Relaxed structures from a DFT study of OCH3 adsorbed on bare Cu(111)

They can include metastable forms and reference structures, such as a clean host or a free molecule. Learned potentials proposed many of the starting structures, and made any amorphous part.

A slab (1 C, 64 Cu, 3 H and 1 O atoms), relaxed in r2SCAN+rVV10 with the first 32 atoms held:
69
Lattice="10.07 0 0 -5.035 8.7209 0 0 0 23" pbc="T T F"
Cu 0 1.454 5
Cu 2.518 1.454 5
Cu 5.035 1.454 5
Cu 7.553 1.454 5
Cu -1.259 3.634 5
Cu 1.259 3.634 5
Cu 3.776 3.634 5
Cu 6.294 3.634 5
Cu -2.518 5.814 5
Cu 0 5.814 5
Cu 2.518 5.814 5
Cu 5.035 5.814 5
Cu -3.776 7.994 5
Cu -1.259 7.994 5
Cu 1.259 7.994 5
Cu 3.776 7.994 5
Cu 1.259 0.727 7.056
Cu 3.776 0.727 7.056
Cu 6.294 0.727 7.056
Cu 8.811 0.727 7.056
Cu 0 2.907 7.056
Cu 2.518 2.907 7.056
Cu 5.035 2.907 7.056
Cu 7.553 2.907 7.056
Cu -1.259 5.087 7.056
Cu 1.259 5.087 7.056
Cu 3.776 5.087 7.056
Cu 6.294 5.087 7.056
Cu -2.518 7.267 7.056
Cu 0 7.267 7.056
Cu 2.518 7.267 7.056
Cu 5.035 7.267 7.056
Cu 2.484 0.015 9.089
Cu 5.003 0.019 9.098
Cu 7.524 0.016 9.094
Cu 10.036 0.034 9.119
Cu 1.221 2.202 9.112
Cu 3.747 2.201 9.09
Cu 6.264 2.201 9.089
Cu 8.789 2.203 9.115
Cu -0.031 4.369 9.115
Cu 2.471 4.373 9.119
Cu 5.003 4.383 9.084
Cu 7.536 4.37 9.12
Cu -1.292 6.556 9.089
Cu 1.23 6.558 9.094
Cu 3.749 6.556 9.084
Cu 6.258 6.556 9.084
Cu 2.515 1.454 11.097
Cu 4.996 1.477 11.133
Cu 7.478 1.455 11.101
Cu 3.758 3.657 11.121
Cu 6.232 3.659 11.124
Cu 4.995 5.837 11.126
Cu -2.571 5.855 11.124
Cu -0.038 5.878 11.101
Cu 2.491 5.856 11.121
Cu -3.805 7.998 11.121
Cu -1.298 8.016 11.133
Cu 1.217 8.018 11.134
Cu 3.727 7.996 11.121
Cu -0.044 1.392 11.173
Cu -1.369 3.698 11.178
Cu 1.29 3.702 11.173
O -0.03 2.924 12.454
C -0.005 2.912 13.88
H 0.882 2.379 14.229
H -0.9 2.41 14.258
H 0.018 3.938 14.255

A slab (1 C, 64 Cu, 3 H and 1 O atoms), relaxed in rev-vdW-DF2 with the first 32 atoms held:
69
Lattice="10.204 0 0 -5.102 8.8369 0 0 0 23.3059" pbc="T T F"
Cu 0 1.473 5.066
Cu 2.551 1.473 5.066
Cu 5.102 1.473 5.066
Cu 7.653 1.473 5.066
Cu -1.276 3.682 5.066
Cu 1.276 3.682 5.066
Cu 3.826 3.682 5.066
Cu 6.378 3.682 5.066
Cu -2.551 5.891 5.066
Cu 0 5.891 5.066
Cu 2.551 5.891 5.066
Cu 5.102 5.891 5.066
Cu -3.826 8.1 5.066
Cu -1.276 8.1 5.066
Cu 1.276 8.1 5.066
Cu 3.826 8.1 5.066
Cu 1.276 0.737 7.15
Cu 3.826 0.737 7.15
Cu 6.378 0.737 7.15
Cu 8.928 0.737 7.15
Cu 0 2.946 7.15
Cu 2.551 2.946 7.15
Cu 5.102 2.946 7.15
Cu 7.653 2.946 7.15
Cu -1.276 5.155 7.15
Cu 1.276 5.155 7.15
Cu 3.826 5.155 7.15
Cu 6.378 5.155 7.15
Cu -2.551 7.364 7.15
Cu 0 7.364 7.15
Cu 2.552 7.364 7.15
Cu 5.102 7.364 7.15
Cu 2.518 0.014 9.202
Cu 5.072 0.014 9.207
Cu 7.628 0.015 9.212
Cu 10.18 0.014 9.201
Cu 1.245 2.242 9.237
Cu 3.796 2.222 9.207
Cu 6.348 2.226 9.217
Cu 8.903 2.223 9.212
Cu -0.018 4.44 9.236
Cu 2.515 4.439 9.232
Cu 5.076 4.438 9.207
Cu 7.626 4.437 9.208
Cu -1.288 6.635 9.238
Cu 1.248 6.633 9.235
Cu 3.782 6.638 9.238
Cu 6.349 6.649 9.202
Cu -1.347 3.679 11.245
Cu 3.832 3.679 11.241
Cu 1.242 8.164 11.245
Cu -0.045 1.47 11.269
Cu 2.528 1.472 11.269
Cu 5.067 1.492 11.282
Cu 7.615 1.495 11.282
Cu 1.236 3.609 11.318
Cu 6.344 3.702 11.282
Cu -2.609 5.914 11.273
Cu 5.091 5.911 11.269
Cu -0.113 5.956 11.324
Cu 2.594 5.961 11.318
Cu -3.861 8.12 11.275
Cu -1.325 8.14 11.273
Cu 3.806 8.14 11.269
O 1.252 5.168 12.599
C 1.277 5.154 14.032
H 0.384 4.632 14.412
H 2.18 4.632 14.383
H 1.282 6.187 14.412

A slab (1 C, 64 Cu, 3 H and 1 O atoms), relaxed in vdW-DF2 with the first 32 atoms held:
69
Lattice="10.6168 0 0 -5.3084 9.1944 0 0 0 24.2489" pbc="T T F"
Cu 0 1.533 5.271
Cu 2.655 1.533 5.271
Cu 5.308 1.533 5.271
Cu 7.963 1.533 5.271
Cu -1.327 3.831 5.271
Cu 1.327 3.831 5.271
Cu 3.981 3.831 5.271
Cu 6.636 3.831 5.271
Cu -2.655 6.13 5.271
Cu 0 6.13 5.271
Cu 2.655 6.13 5.271
Cu 5.308 6.13 5.271
Cu -3.981 8.428 5.271
Cu -1.327 8.428 5.271
Cu 1.327 8.428 5.271
Cu 3.981 8.428 5.271
Cu 1.327 0.766 7.439
Cu 3.981 0.766 7.439
Cu 6.636 0.766 7.439
Cu 9.289 0.766 7.439
Cu 0 3.065 7.439
Cu 2.655 3.065 7.439
Cu 5.308 3.065 7.439
Cu 7.963 3.065 7.439
Cu -1.327 5.363 7.439
Cu 1.327 5.363 7.439
Cu 3.981 5.363 7.439
Cu 6.636 5.363 7.439
Cu -2.655 7.662 7.439
Cu 0 7.662 7.439
Cu 2.655 7.662 7.439
Cu 5.308 7.662 7.439
Cu 2.631 0.006 9.565
Cu 5.287 0.008 9.574
Cu 7.95 0.01 9.579
Cu 10.606 0.006 9.566
Cu 1.308 2.333 9.614
Cu 3.961 2.303 9.573
Cu 6.616 2.31 9.586
Cu 9.275 2.304 9.579
Cu -0.003 4.614 9.621
Cu 2.625 4.614 9.62
Cu 5.294 4.613 9.572
Cu 7.945 4.611 9.574
Cu -1.323 6.894 9.613
Cu 1.311 6.89 9.621
Cu 3.942 6.896 9.614
Cu 6.618 6.913 9.565
Cu -0.035 1.509 11.728
Cu 2.655 1.514 11.731
Cu 5.29 1.542 11.75
Cu 7.937 1.547 11.745
Cu -1.401 3.809 11.695
Cu 4.023 3.807 11.691
Cu 6.617 3.842 11.75
Cu -2.709 6.145 11.736
Cu 5.325 6.138 11.732
Cu -4 8.439 11.737
Cu -1.368 8.468 11.736
Cu 1.309 8.503 11.695
Cu 3.984 8.47 11.728
Cu 1.297 3.688 11.8
Cu -0.152 6.217 11.807
Cu 2.763 6.227 11.8
O 1.32 5.367 13.02
C 1.333 5.36 14.478
H 0.444 4.843 14.847
H 2.228 4.843 14.832
H 1.336 6.388 14.847

A slab (1 C, 64 Cu, 3 H and 1 O atoms), relaxed in RPBE with the first 32 atoms held:
69
Lattice="10.3882 0 0 -5.1941 8.9965 0 0 0 23.7268" pbc="T T F"
Cu 0 1.5 5.158
Cu 2.598 1.5 5.158
Cu 5.194 1.5 5.158
Cu 7.792 1.5 5.158
Cu -1.299 3.749 5.158
Cu 1.299 3.749 5.158
Cu 3.895 3.749 5.158
Cu 6.493 3.749 5.158
Cu -2.598 5.998 5.158
Cu 0 5.998 5.158
Cu 2.598 5.998 5.158
Cu 5.194 5.998 5.158
Cu -3.895 8.247 5.158
Cu -1.299 8.247 5.158
Cu 1.299 8.247 5.158
Cu 3.895 8.247 5.158
Cu 1.299 0.75 7.279
Cu 3.895 0.75 7.279
Cu 6.493 0.75 7.279
Cu 9.089 0.75 7.279
Cu 0 2.999 7.279
Cu 2.598 2.999 7.279
Cu 5.194 2.999 7.279
Cu 7.792 2.999 7.279
Cu -1.299 5.248 7.279
Cu 1.299 5.248 7.279
Cu 3.895 5.248 7.279
Cu 6.493 5.248 7.279
Cu -2.598 7.497 7.279
Cu 0 7.497 7.279
Cu 2.598 7.497 7.279
Cu 5.194 7.497 7.279
Cu 2.563 0.014 9.365
Cu 5.163 0.014 9.369
Cu 7.766 0.016 9.373
Cu 10.363 0.014 9.365
Cu 1.267 2.288 9.406
Cu 3.864 2.262 9.369
Cu 6.463 2.267 9.379
Cu 9.063 2.263 9.374
Cu -0.018 4.521 9.404
Cu 2.559 4.52 9.401
Cu 5.167 4.519 9.369
Cu 7.763 4.518 9.369
Cu -1.309 6.753 9.405
Cu 1.27 6.752 9.403
Cu 3.846 6.755 9.406
Cu 6.463 6.769 9.365
Cu -1.375 3.744 11.437
Cu 3.904 3.744 11.433
Cu 1.264 8.315 11.437
Cu -0.046 1.499 11.463
Cu 2.573 1.501 11.463
Cu 5.158 1.519 11.475
Cu 7.752 1.522 11.476
Cu 1.258 3.684 11.529
Cu 6.458 3.77 11.475
Cu -2.656 6.021 11.466
Cu 5.181 6.018 11.463
Cu -0.108 6.06 11.532
Cu 2.632 6.064 11.529
Cu -3.932 8.268 11.468
Cu -1.348 8.286 11.466
Cu 3.873 8.286 11.463
O 1.273 5.263 12.868
C 1.291 5.252 14.307
H 0.4 4.732 14.692
H 2.192 4.732 14.671
H 1.296 6.283 14.692

The free adsorbate (1 C, 3 H and 1 O atoms, net moment 1 μB), relaxed in rev-vdW-DF2:
5
pbc="F F F"
C -0.028 0.045 0.016
O 1.261 -0.14 0.38
H -0.746 0.038 0.863
H -0.298 -0.854 -0.599
H -0.189 0.912 -0.659

The free adsorbate (1 C, 3 H and 1 O atoms, net moment 1 μB), relaxed in vdW-DF2:
5
pbc="F F F"
C -0.044 0.039 0.006
O 1.271 -0.138 0.385
H -0.74 0.044 0.857
H -0.298 -0.855 -0.6
H -0.189 0.91 -0.649

The free adsorbate (1 C, 3 H and 1 O atoms, net moment 1 μB), relaxed in RPBE:
5
pbc="F F F"
C -0.033 0.042 0.013
O 1.269 -0.141 0.383
H -0.747 0.041 0.862
H -0.298 -0.856 -0.602
H -0.191 0.913 -0.657
